Relaxed structures: P4/nmm BiOBr(001) on F-43m SiC(100)

5 cells of BiOBr(001) on 8 of SiC(100), with [2-10] along [001]; the film is strained by −0.9% and −0.9% in the plane and +1.7% along its normal. The learned potential PET-MAD placed the film on the substrate, for up to three pairs of terminations. DFT then relaxed up to 6 Å on each side of the interface, with the rest of the substrate held and the rest of the film rigid, and the same atoms of each slab alone.

The interface (30 Bi, 30 Br, 72 C, 30 O and 72 Si atoms), relaxed in r2SCAN+rVV10:
234
Lattice="6.1523 6.1523 0 -6.1523 6.1523 0 0 0 57.6" pbc="T T F"
Si 1.528 1.548 6.592
Si -1.548 4.625 6.592
Si 4.604 4.625 6.592
Si 1.528 7.701 6.592
C 1.538 2.413 8.235
C -1.538 3.746 8.232
C -1.538 5.489 8.235
C 4.614 5.489 8.235
C -4.614 6.822 8.232
C 1.538 6.822 8.232
C 1.538 8.565 8.235
C -1.538 9.898 8.232
Si 0 0.004 9.172
Si -3.076 3.081 9.172
Si -0.002 3.078 9.172
Si 3.076 3.081 9.172
Si -3.078 6.155 9.172
Si 0 6.157 9.172
Si 3.075 6.155 9.172
Si -0.002 9.231 9.172
C -0.082 1.541 10.278
C -3.158 4.617 10.278
C 0.082 4.617 10.276
C 2.994 4.617 10.278
C -2.994 7.693 10.276
C -0.082 7.693 10.278
C 3.158 7.693 10.276
C 0.082 10.769 10.276
Si 1.538 1.54 11.339
Si -1.539 4.617 11.339
Si 4.614 4.617 11.339
Si 1.538 7.693 11.339
Si -1.538 1.54 11.409
Si -4.615 4.616 11.409
Si 1.538 4.616 11.409
Si -1.538 7.692 11.409
C -1.538 3.093 12.458
C 1.538 3.063 12.459
C -1.539 6.139 12.459
C 4.614 6.139 12.459
C -4.615 6.169 12.458
C 1.538 6.169 12.458
C -1.538 9.245 12.458
C 1.538 9.216 12.459
Si 0 0 13.544
Si -3.076 3.076 13.544
Si 0 3.076 13.544
Si 3.076 3.076 13.544
Si -3.076 6.152 13.544
Si 0 6.152 13.544
Si 3.076 6.152 13.544
Si 0 9.229 13.544
C 0 1.538 14.632
C -3.076 4.614 14.632
C 0 4.614 14.632
C 3.076 4.614 14.632
C -3.076 7.69 14.632
C 0 7.69 14.632
C 3.076 7.69 14.632
C 0 10.767 14.632
Si -1.538 1.538 15.719
Si 1.538 1.538 15.719
Si -4.614 4.614 15.719
Si -1.538 4.614 15.719
Si 1.538 4.614 15.719
Si 4.614 4.614 15.719
Si -1.538 7.69 15.719
Si 1.538 7.69 15.719
C -1.538 3.076 16.807
C 1.538 3.076 16.807
C -4.614 6.152 16.807
C -1.538 6.152 16.807
C 1.538 6.152 16.807
C 4.614 6.152 16.807
C -1.538 9.229 16.807
C 1.538 9.229 16.807
Si 0 0 17.895
Si -3.076 3.076 17.895
Si 0 3.076 17.895
Si 3.076 3.076 17.895
Si -3.076 6.152 17.895
Si 0 6.152 17.895
Si 3.076 6.152 17.895
Si 0 9.229 17.895
C 0 1.538 18.982
C -3.076 4.614 18.982
C 0 4.614 18.982
C 3.076 4.614 18.982
C -3.076 7.69 18.982
C 0 7.69 18.982
C 3.076 7.69 18.982
C 0 10.767 18.982
Si -1.538 1.538 20.07
Si 1.538 1.538 20.07
Si -4.614 4.614 20.07
Si -1.538 4.614 20.07
Si 1.538 4.614 20.07
Si 4.614 4.614 20.07
Si -1.538 7.69 20.07
Si 1.538 7.69 20.07
C -1.53 3.083 21.165
C 1.525 3.061 21.17
C -1.547 6.145 21.165
C 1.543 6.145 21.155
C -4.601 6.168 21.17
C 4.606 6.167 21.15
C -1.53 9.214 21.15
C 1.533 9.235 21.155
Si -0.008 0.042 22.226
Si -3.079 3.103 22.231
Si 0.002 6.126 22.231
Si 3.076 6.16 22.248
Si -3.069 9.187 22.226
Si -0.001 9.221 22.249
Si -0.01 3.068 22.29
Si -3.068 6.16 22.291
C 3.101 4.541 23.27
C 0.022 7.621 23.313
C 3.053 7.761 23.313
C -0.027 10.84 23.27
C -0.037 1.514 23.408
C -3.091 4.596 23.376
C 0.014 4.633 23.376
C -3.04 7.715 23.409
Si 1.625 4.596 24.402
Si 4.613 4.614 24.384
Si 1.538 7.691 24.443
Si 1.45 10.785 24.401
Si 1.537 1.538 24.488
Si -1.539 4.614 24.484
Si -1.429 7.69 24.498
Si 4.504 7.691 24.497
C 2.186 6.147 25.333
C 0.889 9.235 25.334
C 3.9 6.103 25.378
C -0.825 9.279 25.377
C -1.608 3.076 25.584
C 1.617 3.102 25.554
C -4.695 6.126 25.554
C -1.47 6.153 25.585
Si 0.008 3.173 26.209
Si -3.086 6.056 26.209
Si 2.969 5.624 26.894
Si 0.105 9.761 26.893
Br 0.234 4.014 28.64
Br -3.324 5.224 28.641
Br 5.334 6.594 28.78
Br 1.53 7.694 28.759
Br -2.271 8.798 28.78
Bi 2.784 5.248 30.197
Bi 0.274 10.143 30.197
Bi 1.529 1.544 30.376
Bi -2.152 2.751 30.363
Bi -0.941 6.489 30.363
O 4.606 4.62 31.507
O 3.383 7.079 31.545
O -0.323 8.312 31.546
O 2.149 9.542 31.55
O -0.325 2.177 31.594
O 2.127 3.39 31.567
O -1.547 4.619 31.577
O -5.22 5.849 31.567
O 0.909 5.85 31.551
O -2.767 7.062 31.594
Bi 0.313 4.03 32.839
Bi -3.407 5.21 32.839
Bi 5.228 6.436 32.801
Bi 1.53 7.696 32.794
Bi -2.169 8.956 32.802
Br 1.529 1.543 34.387
Br -2.162 2.774 34.387
Br 2.76 5.235 34.387
Br -0.932 6.465 34.387
Br 0.299 10.156 34.387
Br 0.297 4.001 37.003
Br -3.395 5.231 37.003
Br 5.219 6.462 37.003
Br 1.527 7.692 37.003
Br -2.164 8.922 37.003
Bi 1.526 1.543 38.575
Bi -2.166 2.773 38.575
Bi 2.756 5.234 38.575
Bi -0.935 6.465 38.575
Bi 0.295 10.156 38.575
O -0.319 2.158 39.84
O 2.142 3.387 39.837
O -1.549 4.617 39.837
O 4.603 4.619 39.84
O -5.24 5.847 39.837
O 0.912 5.849 39.84
O -2.78 7.08 39.84
O 3.373 7.078 39.837
O -0.319 8.308 39.837
O 2.142 9.541 39.84
Bi 0.297 4.003 41.101
Bi -3.394 5.233 41.101
Bi 5.219 6.463 41.101
Bi 1.527 7.694 41.101
Bi -2.164 8.924 41.101
Br 1.529 1.543 42.674
Br -2.162 2.774 42.674
Br 2.76 5.235 42.674
Br -0.932 6.465 42.674
Br 0.299 10.156 42.674
Br 0.297 4.001 45.29
Br -3.395 5.231 45.29
Br 5.219 6.462 45.29
Br 1.527 7.692 45.29
Br -2.164 8.922 45.29
Bi 1.522 1.544 46.842
Bi -2.17 2.774 46.842
Bi 2.752 5.235 46.842
Bi -0.939 6.466 46.842
Bi 0.291 10.157 46.842
O -0.321 2.157 48.102
O 2.139 3.387 48.098
O -1.553 4.618 48.098
O 4.601 4.618 48.102
O -5.244 5.848 48.098
O 0.909 5.848 48.102
O -2.782 7.079 48.102
O 3.369 7.079 48.098
O -0.322 8.309 48.098
O 2.14 9.54 48.102
Bi 0.29 4.001 49.355
Bi -3.401 5.231 49.355
Bi 5.212 6.461 49.355
Bi 1.521 7.692 49.355
Bi -2.171 8.922 49.355
Br 1.525 1.545 50.96
Br -2.166 2.775 50.96
Br 2.756 5.236 50.96
Br -0.935 6.467 50.96
Br 0.295 10.158 50.96

The strained slab of P4/nmm BiOBr(001) alone (30 Bi, 30 Br and 30 O atoms), relaxed in r2SCAN+rVV10:
90
Lattice="6.1523 6.1523 0 -6.1523 6.1523 0 0 0 35.84" pbc="T T F"
Br 0.291 4.007 6.799
Br -3.401 5.237 6.799
Br 5.213 6.468 6.799
Br 1.521 7.698 6.799
Br -2.17 8.928 6.799
Bi 1.52 1.545 8.395
Bi -2.171 2.775 8.395
Bi 2.751 5.236 8.395
Bi -0.941 6.466 8.395
Bi 0.29 10.158 8.395
O -0.325 2.16 9.649
O 2.136 3.391 9.649
O -1.555 4.621 9.649
O 4.597 4.621 9.649
O -5.246 5.851 9.649
O 0.905 5.851 9.649
O -2.786 7.082 9.649
O 3.367 7.082 9.649
O -0.324 8.312 9.649
O 2.136 9.543 9.649
Bi 0.29 4.006 10.904
Bi -3.401 5.237 10.904
Bi 5.212 6.467 10.904
Bi 1.521 7.697 10.904
Bi -2.171 8.928 10.904
Br 1.522 1.543 12.47
Br -2.17 2.773 12.47
Br 2.752 5.234 12.47
Br -0.939 6.465 12.47
Br 0.291 10.156 12.47
Br 0.289 4 15.087
Br -3.402 5.231 15.087
Br 5.211 6.461 15.087
Br 1.52 7.692 15.087
Br -2.172 8.922 15.087
Bi 1.518 1.542 16.659
Bi -2.173 2.773 16.659
Bi 2.748 5.234 16.659
Bi -0.943 6.464 16.659
Bi 0.287 10.156 16.659
O -0.327 2.158 17.924
O 2.135 3.386 17.92
O -1.557 4.617 17.92
O 4.595 4.619 17.924
O -5.248 5.847 17.92
O 0.904 5.849 17.924
O -2.787 7.08 17.924
O 3.365 7.078 17.92
O -0.326 8.308 17.92
O 2.134 9.541 17.924
Bi 0.289 4.002 19.184
Bi -3.402 5.233 19.184
Bi 5.211 6.463 19.184
Bi 1.52 7.694 19.184
Bi -2.172 8.924 19.184
Br 1.522 1.543 20.758
Br -2.17 2.773 20.758
Br 2.752 5.234 20.758
Br -0.939 6.465 20.758
Br 0.291 10.156 20.758
Br 0.289 4 23.374
Br -3.402 5.231 23.374
Br 5.211 6.461 23.374
Br 1.52 7.692 23.374
Br -2.172 8.922 23.374
Bi 1.514 1.544 24.925
Bi -2.178 2.774 24.925
Bi 2.744 5.235 24.925
Bi -0.947 6.465 24.925
Bi 0.283 10.157 24.925
O -0.329 2.157 26.186
O 2.131 3.387 26.182
O -1.561 4.617 26.182
O 4.593 4.618 26.186
O -5.252 5.848 26.182
O 0.901 5.848 26.186
O -2.79 7.079 26.186
O 3.361 7.078 26.182
O -0.33 8.309 26.182
O 2.132 9.54 26.186
Bi 0.282 4 27.439
Bi -3.409 5.231 27.439
Bi 5.204 6.461 27.439
Bi 1.513 7.692 27.439
Bi -2.179 8.922 27.439
Br 1.518 1.545 29.044
Br -2.174 2.775 29.044
Br 2.748 5.236 29.044
Br -0.943 6.466 29.044
Br 0.287 10.158 29.044

The interface (30 Bi, 30 Br, 72 C, 30 O and 72 Si atoms), relaxed in r2SCAN+rVV10:
234
Lattice="6.1523 6.1523 0 -6.1523 6.1523 0 0 0 57.6" pbc="T T F"
C -1.54 3.111 6.873
C -4.616 6.187 6.873
C 1.537 6.187 6.873
C -1.539 9.264 6.873
Si -2.813 3.08 8.031
Si -0.267 3.081 8.03
Si -5.89 6.156 8.031
Si -3.343 6.157 8.03
Si 0.263 6.156 8.031
Si 2.809 6.157 8.03
Si -2.814 9.232 8.031
Si -0.267 9.233 8.03
C -0.004 1.541 9.081
C -3.08 4.617 9.081
C 0.003 4.617 9.081
C 3.072 4.617 9.081
C -3.073 7.693 9.081
C -0.004 7.693 9.081
C 3.079 7.693 9.081
C 0.003 10.769 9.081
Si 1.538 1.551 10.179
Si -1.538 4.627 10.179
Si 1.539 4.606 10.181
Si 4.615 4.627 10.179
Si -1.538 7.682 10.181
Si 1.539 7.704 10.179
Si 4.615 7.682 10.181
Si 1.539 10.758 10.181
C -1.54 3.078 11.254
C 1.538 3.078 11.259
C -4.616 6.154 11.254
C -1.538 6.154 11.259
C 1.537 6.154 11.254
C 4.614 6.154 11.259
C -1.54 9.23 11.254
C 1.538 9.23 11.259
Si -0.002 3.076 12.35
Si -3.078 6.153 12.35
Si 3.074 6.153 12.35
Si -0.002 9.229 12.35
Si 0 0 12.351
Si -3.076 3.077 12.351
Si 3.076 3.077 12.351
Si 0 6.153 12.351
C 0 1.538 13.429
C -3.076 4.614 13.429
C 0 4.614 13.429
C 3.076 4.614 13.429
C -3.076 7.69 13.429
C 0 7.69 13.429
C 3.076 7.69 13.429
C 0 10.767 13.429
Si -1.538 1.538 14.517
Si 1.538 1.538 14.517
Si -4.614 4.614 14.517
Si -1.538 4.614 14.517
Si 1.538 4.614 14.517
Si 4.614 4.614 14.517
Si -1.538 7.69 14.517
Si 1.538 7.69 14.517
C -1.538 3.076 15.604
C 1.538 3.076 15.604
C -4.614 6.152 15.604
C -1.538 6.152 15.604
C 1.538 6.152 15.604
C 4.614 6.152 15.604
C -1.538 9.229 15.604
C 1.538 9.229 15.604
Si 0 0 16.692
Si -3.076 3.076 16.692
Si 0 3.076 16.692
Si 3.076 3.076 16.692
Si -3.076 6.152 16.692
Si 0 6.152 16.692
Si 3.076 6.152 16.692
Si 0 9.229 16.692
C 0 1.538 17.779
C -3.076 4.614 17.779
C 0 4.614 17.779
C 3.076 4.614 17.779
C -3.076 7.69 17.779
C 0 7.69 17.779
C 3.076 7.69 17.779
C 0 10.767 17.779
Si -1.538 1.538 18.867
Si 1.538 1.538 18.867
Si -4.614 4.614 18.867
Si -1.538 4.614 18.867
Si 1.538 4.614 18.867
Si 4.614 4.614 18.867
Si -1.538 7.69 18.867
Si 1.538 7.69 18.867
C -1.538 3.076 19.954
C 1.538 3.076 19.954
C -4.614 6.152 19.954
C -1.538 6.152 19.954
C 1.538 6.152 19.954
C 4.614 6.152 19.954
C -1.538 9.229 19.954
C 1.538 9.229 19.954
Si -0.001 3.078 21.037
Si -3.079 6.147 21.046
Si -0.012 6.154 21.035
Si 3.091 6.158 21.041
Si -3.062 9.237 21.045
Si -0.01 9.225 21.049
Si 3.074 9.223 21.044
Si 6.149 6.148 21.051
C 0.002 1.539 22.125
C -3.1 4.601 22.136
C -0.01 4.621 22.111
C 3.135 4.631 22.126
C -3.067 7.694 22.129
C -0.032 7.687 22.129
C 3.08 7.689 22.138
C -0.011 10.756 22.156
Si 1.575 4.66 23.146
Si -1.519 1.552 23.231
Si 1.548 1.58 23.198
Si -1.56 4.586 23.201
Si 1.507 7.654 23.195
Si 1.516 10.724 23.243
Si -1.557 7.671 23.251
Si -1.513 10.779 23.301
C 1.555 3.155 24.185
C -1.548 3.081 24.316
C -1.544 6.108 24.311
C 1.549 6.146 24.256
C -4.601 6.16 24.282
C 1.484 9.156 24.324
C 4.665 6.19 24.394
C -1.579 9.205 24.428
Si -3.081 5.945 25.333
Si 0.111 0.452 25.355
Si 2.925 3.235 25.435
Si 0.059 3.291 25.354
Si 0.026 5.858 25.393
Si 3.049 6.29 25.421
Si -0.018 8.854 25.396
Si 3.068 9 25.395
C 0.505 1.845 26.377
C -3.272 4.457 26.384
C 2.911 4.742 26.459
C -0.209 7.377 26.478
Br 1.021 10.664 27.072
Br 0.814 7.415 28.192
Bi 2.4 4.779 28.528
Br -2.68 8.37 28.807
Br -0.454 3.769 28.925
Br 4.758 6.388 28.872
Bi 0.957 1.375 30.677
Bi -1.469 6.116 30.714
Bi 3.374 8.625 30.701
Bi -0.358 9.95 30.713
O -0.933 1.916 31.771
O -2.212 4.303 31.844
O -3.332 6.768 31.839
O -0.89 8.053 31.75
O 1.474 9.34 31.83
O 0.345 11.802 31.821
O 1.519 3.011 31.923
O 4.117 4.332 31.883
O 0.194 5.613 31.934
O 2.774 6.953 31.892
Bi -0.219 3.767 33.11
Bi 4.524 6.19 33.068
Bi 0.938 7.386 33.095
Bi -2.781 8.713 33.075
Bi -4.014 4.992 33.184
Br 0.915 1.283 34.686
Br 2.146 4.975 34.686
Br -1.546 6.205 34.686
Br 3.376 8.666 34.686
Br -0.315 9.897 34.686
Br -0.317 3.741 37.302
Br -4.009 4.971 37.302
Br 4.605 6.202 37.302
Br 0.913 7.432 37.302
Br -2.778 8.663 37.302
Bi 0.912 1.283 38.874
Bi 2.142 4.974 38.874
Bi -1.549 6.205 38.874
Bi 3.373 8.666 38.874
Bi -0.319 9.896 38.874
O -0.933 1.898 40.139
O 1.528 3.127 40.136
O -2.163 4.357 40.136
O 3.989 4.359 40.139
O 0.298 5.59 40.139
O -3.394 6.82 40.139
O 2.759 6.818 40.136
O -0.933 8.049 40.136
O 1.528 9.281 40.139
O 0.298 11.74 40.136
Bi -0.317 3.743 41.4
Bi -4.009 4.973 41.4
Bi 4.605 6.204 41.4
Bi 0.913 7.434 41.4
Bi -2.778 8.665 41.4
Br 0.915 1.283 42.973
Br 2.146 4.975 42.973
Br -1.546 6.205 42.973
Br 3.376 8.666 42.973
Br -0.315 9.897 42.973
Br -0.317 3.741 45.589
Br -4.009 4.971 45.589
Br 4.605 6.202 45.589
Br 0.913 7.432 45.589
Br -2.778 8.663 45.589
Bi 0.907 1.284 47.141
Bi 2.138 4.975 47.141
Bi -1.553 6.206 47.141
Bi 3.368 8.667 47.141
Bi -0.323 9.897 47.141
O -0.935 1.897 48.401
O 1.524 3.127 48.397
O -2.167 4.358 48.397
O 3.987 4.358 48.401
O 0.295 5.589 48.401
O -3.396 6.819 48.401
O 2.755 6.819 48.397
O -0.936 8.049 48.397
O 1.526 9.28 48.401
O 0.294 11.741 48.397
Bi -0.324 3.741 49.654
Bi -4.015 4.971 49.654
Bi 4.598 6.202 49.654
Bi 0.906 7.432 49.654
Bi -2.785 8.663 49.654
Br 0.911 1.285 51.259
Br 2.142 4.976 51.259
Br -1.55 6.207 51.259
Br 3.372 8.668 51.259
Br -0.319 9.898 51.259
